Relaxed surfaces of OsCoO4 (C2/m)

Miller indices refer to the conventional cell with roughly a = 8.8 Å, b = 5.6 Å, c = 4.6 Å, beta = 91.8°. A slab's termination, or an adsorbate's site, needn't be the most stable one. Unless it was free, the lattice is the bulk crystal's, which may come from another functional.

A (20-1) slab (12 Co, 48 O and 12 Os atoms), relaxed in r2SCAN:
72
Lattice="5.6496 0 0 0 12.5128 0 0 0 23.7399" pbc="T T F"
O 0 3.09 6.898
O 2.825 9.347 6.898
O 2.825 3.112 7.208
O 0 9.369 7.208
O 1.379 1.182 8.326
O 4.27 1.182 8.326
O 1.446 7.438 8.326
O 4.204 7.438 8.326
Os 1.285 3.075 8.354
Os 4.365 3.075 8.354
O 1.332 4.986 8.373
O 4.318 4.986 8.373
Co 0 6.253 8.448
Os 1.54 9.331 8.354
Os 4.109 9.331 8.354
O 1.493 11.242 8.373
O 4.156 11.242 8.373
Co 2.825 12.51 8.448
Co 2.825 6.154 8.71
Co 0 12.41 8.71
O 2.825 3.105 9.596
O 0 9.362 9.596
O 0 3.024 9.827
O 2.825 9.28 9.826
O 2.825 0.058 10.395
O 0 6.314 10.395
O 2.825 6.249 10.641
O 0 12.505 10.641
Co 2.825 3.167 11.803
O 1.357 4.359 11.838
O 4.293 4.359 11.838
Co 0 9.423 11.803
O 1.468 10.615 11.838
O 4.182 10.615 11.838
Os 1.553 0 11.87
Os 4.097 0 11.87
O 1.468 1.898 11.902
O 4.182 1.898 11.902
Co 0 3.089 11.937
Os 1.272 6.256 11.87
Os 4.378 6.256 11.87
O 1.357 8.154 11.902
O 4.293 8.154 11.902
Co 2.825 9.346 11.937
O 0 0.007 13.099
O 2.825 6.264 13.099
O 0 6.198 13.345
O 2.825 12.455 13.345
O 2.825 3.232 13.913
O 0 9.489 13.913
O 0 3.151 14.144
O 2.825 9.408 14.144
Co 0 0.103 15.03
Co 2.825 6.359 15.03
Co 2.825 0.003 15.292
Co 0 6.259 15.292
O 1.493 1.27 15.367
O 4.156 1.27 15.367
Os 1.54 3.182 15.386
Os 4.109 3.182 15.386
O 1.446 5.075 15.414
O 4.204 5.075 15.414
O 1.332 7.527 15.367
O 4.318 7.527 15.367
Os 1.285 9.438 15.386
Os 4.365 9.438 15.386
O 1.379 11.331 15.414
O 4.27 11.331 15.414
O 0 3.144 16.532
O 2.825 9.401 16.532
O 2.825 3.166 16.842
O 0 9.422 16.842

A (20-1) slab with O added as an adsorbate (24 Co, 97 O and 24 Os atoms, net moment 0.3 μB), relaxed in r2SCAN with the first 88 atoms held:
145
Lattice="11.2992 0 0 0 12.5128 0 0 0 23.7399" pbc="T T F"
O 0 3.09 5.648
O 5.65 3.09 5.648
O 2.825 9.347 5.648
O 8.474 9.347 5.648
O 2.825 3.112 5.958
O 8.474 3.112 5.958
O 0 9.369 5.958
O 5.65 9.369 5.958
O 1.379 1.182 7.076
O 4.27 1.182 7.076
O 7.029 1.182 7.076
O 9.92 1.182 7.076
Os 1.285 3.075 7.104
Os 4.365 3.075 7.104
Os 6.934 3.075 7.104
Os 10.014 3.075 7.104
O 1.332 4.986 7.123
O 4.318 4.986 7.123
O 6.981 4.986 7.123
O 9.967 4.986 7.123
O 1.446 7.438 7.076
O 4.204 7.438 7.076
O 7.095 7.438 7.076
O 9.854 7.438 7.076
Os 1.54 9.331 7.104
Os 4.109 9.331 7.104
Os 7.19 9.331 7.104
Os 9.759 9.331 7.104
O 1.493 11.242 7.123
O 4.156 11.242 7.123
O 7.143 11.242 7.123
O 9.806 11.242 7.123
Co 0 6.253 7.198
Co 5.65 6.253 7.198
Co 2.825 12.51 7.198
Co 8.474 12.51 7.198
Co 2.825 6.154 7.46
Co 8.474 6.154 7.46
Co 0 12.41 7.46
Co 5.65 12.41 7.46
O 2.825 3.105 8.346
O 8.474 3.105 8.346
O 0 9.362 8.346
O 5.65 9.362 8.346
O 0 3.024 8.577
O 5.65 3.024 8.577
O 2.825 9.28 8.577
O 8.474 9.28 8.577
O 2.825 0.058 9.145
O 8.474 0.058 9.145
O 0 6.314 9.145
O 5.65 6.314 9.145
O 2.825 6.249 9.391
O 8.474 6.249 9.391
O 0 12.505 9.391
O 5.65 12.505 9.391
Os 1.553 0 10.62
Os 4.097 0 10.62
Os 7.202 0 10.62
Os 9.746 0 10.62
Co 2.825 3.167 10.553
Co 8.474 3.167 10.553
O 1.357 4.359 10.588
O 4.293 4.359 10.588
O 7.007 4.359 10.588
O 9.942 4.359 10.588
Os 1.272 6.256 10.62
Os 4.378 6.256 10.62
Os 6.921 6.256 10.62
Os 10.027 6.256 10.62
Co 0 9.423 10.553
Co 5.65 9.423 10.553
O 1.468 10.615 10.588
O 4.182 10.615 10.588
O 7.117 10.615 10.588
O 9.831 10.615 10.588
O 1.468 1.898 10.652
O 4.182 1.898 10.652
O 7.117 1.898 10.652
O 9.831 1.898 10.652
Co 0 3.089 10.687
Co 5.65 3.089 10.687
O 1.357 8.154 10.652
O 4.293 8.154 10.652
O 7.007 8.154 10.652
O 9.942 8.154 10.652
Co 2.825 9.346 10.687
Co 8.474 9.346 10.687
O 2.832 6.262 11.834
O 8.467 6.262 11.834
O 0 0.009 11.852
O 5.65 0.005 11.85
O 0 6.186 12.122
O 5.65 6.201 12.095
O 2.826 12.456 12.095
O 8.473 12.456 12.095
O 2.843 3.197 12.645
O 8.456 3.197 12.645
O 0 9.545 12.632
O 5.65 9.51 12.66
O 0 3.131 12.855
O 5.65 3.136 12.892
O 2.842 9.44 12.869
O 8.457 9.44 12.869
Co 2.846 6.353 13.746
Co 8.453 6.353 13.746
Co 0 0.101 13.787
Co 5.65 0.099 13.776
O 1.369 7.555 13.948
O 9.93 7.555 13.948
Co 2.821 0.005 14.046
Co 8.478 0.005 14.046
O 1.491 1.273 14.103
O 4.153 1.262 14.131
O 7.146 1.262 14.131
O 9.808 1.273 14.103
Os 1.541 3.177 14.105
Os 4.111 3.176 14.131
Os 7.188 3.176 14.131
Os 9.758 3.177 14.105
O 1.505 5.053 14.051
O 9.794 5.053 14.051
Co 5.65 6.263 14.051
O 4.316 7.531 14.107
O 6.983 7.531 14.107
Os 1.281 9.438 14.107
Os 4.362 9.447 14.122
Os 6.937 9.447 14.122
Os 10.018 9.438 14.107
O 4.213 5.074 14.154
O 7.086 5.074 14.154
Co 0 6.263 14.166
O 1.378 11.333 14.166
O 4.264 11.333 14.177
O 7.035 11.333 14.177
O 9.921 11.333 14.166
O 5.65 3.142 15.277
O 0 3.181 15.255
O 2.803 9.393 15.262
O 8.496 9.393 15.262
O 2.812 3.174 15.574
O 8.487 3.174 15.574
O 0 9.355 15.561
O 5.65 9.416 15.577
O 0 6.284 15.77

A (20-1) slab with O2H added as an adsorbate (24 Co, 1 H, 98 O and 24 Os atoms, net moment 0.3 μB), relaxed in r2SCAN with the first 88 atoms held:
147
Lattice="11.2992 0 0 0 12.5128 0 0 0 23.7399" pbc="T T F"
O 0 3.09 5.648
O 5.65 3.09 5.648
O 2.825 9.347 5.648
O 8.474 9.347 5.648
O 2.825 3.112 5.958
O 8.474 3.112 5.958
O 0 9.369 5.958
O 5.65 9.369 5.958
O 1.379 1.182 7.076
O 4.27 1.182 7.076
O 7.029 1.182 7.076
O 9.92 1.182 7.076
Os 1.285 3.075 7.104
Os 4.365 3.075 7.104
Os 6.934 3.075 7.104
Os 10.014 3.075 7.104
O 1.332 4.986 7.123
O 4.318 4.986 7.123
O 6.981 4.986 7.123
O 9.967 4.986 7.123
O 1.446 7.438 7.076
O 4.204 7.438 7.076
O 7.095 7.438 7.076
O 9.854 7.438 7.076
Os 1.54 9.331 7.104
Os 4.109 9.331 7.104
Os 7.19 9.331 7.104
Os 9.759 9.331 7.104
O 1.493 11.242 7.123
O 4.156 11.242 7.123
O 7.143 11.242 7.123
O 9.806 11.242 7.123
Co 0 6.253 7.198
Co 5.65 6.253 7.198
Co 2.825 12.51 7.198
Co 8.474 12.51 7.198
Co 2.825 6.154 7.46
Co 8.474 6.154 7.46
Co 0 12.41 7.46
Co 5.65 12.41 7.46
O 2.825 3.105 8.346
O 8.474 3.105 8.346
O 0 9.362 8.346
O 5.65 9.362 8.346
O 0 3.024 8.577
O 5.65 3.024 8.577
O 2.825 9.28 8.577
O 8.474 9.28 8.577
O 2.825 0.058 9.145
O 8.474 0.058 9.145
O 0 6.314 9.145
O 5.65 6.314 9.145
O 2.825 6.249 9.391
O 8.474 6.249 9.391
O 0 12.505 9.391
O 5.65 12.505 9.391
Os 1.553 0 10.62
Os 4.097 0 10.62
Os 7.202 0 10.62
Os 9.746 0 10.62
Co 2.825 3.167 10.553
Co 8.474 3.167 10.553
O 1.357 4.359 10.588
O 4.293 4.359 10.588
O 7.007 4.359 10.588
O 9.942 4.359 10.588
Os 1.272 6.256 10.62
Os 4.378 6.256 10.62
Os 6.921 6.256 10.62
Os 10.027 6.256 10.62
Co 0 9.423 10.553
Co 5.65 9.423 10.553
O 1.468 10.615 10.588
O 4.182 10.615 10.588
O 7.117 10.615 10.588
O 9.831 10.615 10.588
O 1.468 1.898 10.652
O 4.182 1.898 10.652
O 7.117 1.898 10.652
O 9.831 1.898 10.652
Co 0 3.089 10.687
Co 5.65 3.089 10.687
O 1.357 8.154 10.652
O 4.293 8.154 10.652
O 7.007 8.154 10.652
O 9.942 8.154 10.652
Co 2.825 9.346 10.687
Co 8.474 9.346 10.687
O 2.831 6.26 11.821
O 8.47 6.257 11.837
O 0 0.009 11.855
O 5.649 0.006 11.851
O 5.65 6.202 12.093
O 11.298 6.191 12.107
O 2.825 12.457 12.094
O 8.474 12.461 12.097
O 2.841 3.185 12.647
O 11.289 9.534 12.618
O 8.466 3.206 12.656
O 5.652 9.504 12.653
O 5.66 3.136 12.889
O 11.29 3.137 12.855
O 2.839 9.444 12.85
O 8.46 9.417 12.868
Co 8.465 6.353 13.744
Co 5.65 0.094 13.773
Co 11.296 0.086 13.808
Co 2.828 6.335 13.88
O 1.385 7.522 13.929
Co 2.818 0.005 14.043
O 1.496 5.078 14.015
Co 5.633 6.264 14.042
O 9.974 7.525 13.972
Co 8.481 0.01 14.053
O 1.476 1.261 14.109
O 4.15 1.261 14.134
O 9.829 1.264 14.125
Os 1.538 3.182 14.104
Os 4.106 3.172 14.13
Os 7.185 3.186 14.13
Os 9.768 3.193 14.107
O 4.177 5.094 14.125
O 9.849 5.075 14.077
Co 0.035 6.262 14.053
O 4.273 7.515 14.068
O 6.97 7.519 14.111
Os 1.29 9.422 14.076
Os 4.356 9.432 14.108
Os 6.934 9.439 14.119
Os 10.018 9.416 14.102
O 7.146 1.262 14.154
O 7.078 5.075 14.156
O 1.363 11.332 14.16
O 4.263 11.327 14.174
O 7.042 11.327 14.172
O 9.929 11.335 14.176
O 0.013 3.191 15.244
O 2.801 9.374 15.249
O 5.632 3.165 15.275
O 8.498 9.376 15.256
O 0.024 9.334 15.545
O 2.801 3.181 15.571
O 8.491 3.186 15.569
O 5.64 9.397 15.568
O 0.008 6.288 15.849
O 1.267 6.538 16.407
H 1.168 7.46 16.708

A (20-1) slab with O2H added as an adsorbate (24 Co, 1 H, 98 O and 24 Os atoms, net moment 0.5 μB), relaxed in r2SCAN with the first 88 atoms held:
147
Lattice="11.2992 0 0 0 12.5128 0 0 0 23.7399" pbc="T T F"
O 0 3.09 5.648
O 5.65 3.09 5.648
O 2.825 9.347 5.648
O 8.474 9.347 5.648
O 2.825 3.112 5.958
O 8.474 3.112 5.958
O 0 9.369 5.958
O 5.65 9.369 5.958
O 1.379 1.182 7.076
O 4.27 1.182 7.076
O 7.029 1.182 7.076
O 9.92 1.182 7.076
Os 1.285 3.075 7.104
Os 4.365 3.075 7.104
Os 6.934 3.075 7.104
Os 10.014 3.075 7.104
O 1.332 4.986 7.123
O 4.318 4.986 7.123
O 6.981 4.986 7.123
O 9.967 4.986 7.123
O 1.446 7.438 7.076
O 4.204 7.438 7.076
O 7.095 7.438 7.076
O 9.854 7.438 7.076
Os 1.54 9.331 7.104
Os 4.109 9.331 7.104
Os 7.19 9.331 7.104
Os 9.759 9.331 7.104
O 1.493 11.242 7.123
O 4.156 11.242 7.123
O 7.143 11.242 7.123
O 9.806 11.242 7.123
Co 0 6.253 7.198
Co 5.65 6.253 7.198
Co 2.825 12.51 7.198
Co 8.474 12.51 7.198
Co 2.825 6.154 7.46
Co 8.474 6.154 7.46
Co 0 12.41 7.46
Co 5.65 12.41 7.46
O 2.825 3.105 8.346
O 8.474 3.105 8.346
O 0 9.362 8.346
O 5.65 9.362 8.346
O 0 3.024 8.577
O 5.65 3.024 8.577
O 2.825 9.28 8.577
O 8.474 9.28 8.577
O 2.825 0.058 9.145
O 8.474 0.058 9.145
O 0 6.314 9.145
O 5.65 6.314 9.145
O 2.825 6.249 9.391
O 8.474 6.249 9.391
O 0 12.505 9.391
O 5.65 12.505 9.391
Os 1.553 0 10.62
Os 4.097 0 10.62
Os 7.202 0 10.62
Os 9.746 0 10.62
Co 2.825 3.167 10.553
Co 8.474 3.167 10.553
O 1.357 4.359 10.588
O 4.293 4.359 10.588
O 7.007 4.359 10.588
O 9.942 4.359 10.588
Os 1.272 6.256 10.62
Os 4.378 6.256 10.62
Os 6.921 6.256 10.62
Os 10.027 6.256 10.62
Co 0 9.423 10.553
Co 5.65 9.423 10.553
O 1.468 10.615 10.588
O 4.182 10.615 10.588
O 7.117 10.615 10.588
O 9.831 10.615 10.588
O 1.468 1.898 10.652
O 4.182 1.898 10.652
O 7.117 1.898 10.652
O 9.831 1.898 10.652
Co 0 3.089 10.687
Co 5.65 3.089 10.687
O 1.357 8.154 10.652
O 4.293 8.154 10.652
O 7.007 8.154 10.652
O 9.942 8.154 10.652
Co 2.825 9.346 10.687
Co 8.474 9.346 10.687
O 5.658 0.002 11.821
O 11.293 -0.001 11.837
O 2.825 6.265 11.851
O 8.474 6.261 11.852
O 0 6.205 12.096
O 5.65 6.201 12.093
O 2.823 12.438 12.102
O 8.475 12.459 12.094
O 2.819 3.291 12.504
O 8.477 3.244 12.654
O 5.665 9.438 12.653
O 11.292 9.46 12.662
O 5.68 3.183 12.818
O 11.272 3.158 12.832
O 2.815 9.392 12.864
O 8.485 9.39 12.895
Co 11.289 0.088 13.742
Co 2.823 6.343 13.805
Co 8.476 6.347 13.777
Co 5.654 0.073 13.875
O 1.5 1.267 13.914
O 4.21 1.264 13.877
Co 2.861 0.006 14.036
Co 8.459 0.004 14.044
Os 1.541 3.156 14.022
Os 4.119 3.162 13.999
Co 0.009 6.263 14.046
Co 5.643 6.258 14.036
O 4.32 11.332 14.019
O 7.097 1.255 14.067
O 9.799 1.259 14.11
Os 7.181 3.171 14.102
Os 9.761 3.178 14.111
O 1.459 5.074 14.123
O 4.185 5.072 14.106
O 1.358 7.515 14.129
O 4.298 7.511 14.113
O 6.975 7.513 14.138
Os 1.294 9.448 14.115
Os 4.362 9.436 14.112
Os 6.931 9.424 14.135
Os 10.009 9.438 14.135
O 1.376 11.332 14.085
O 7.002 11.347 14.131
O 7.086 5.067 14.169
O 9.871 5.066 14.167
O 9.972 7.513 14.157
O 9.903 11.327 14.16
O 0.052 3.119 15.219
O 5.599 3.119 15.214
O 2.838 9.443 15.252
O 8.458 9.417 15.28
O 2.85 3.076 15.458
O 8.466 3.138 15.564
O 0.016 9.437 15.575
O 5.626 9.432 15.577
O 2.844 0.07 15.833
O 4.109 0.327 16.373
H 4.029 1.266 16.617
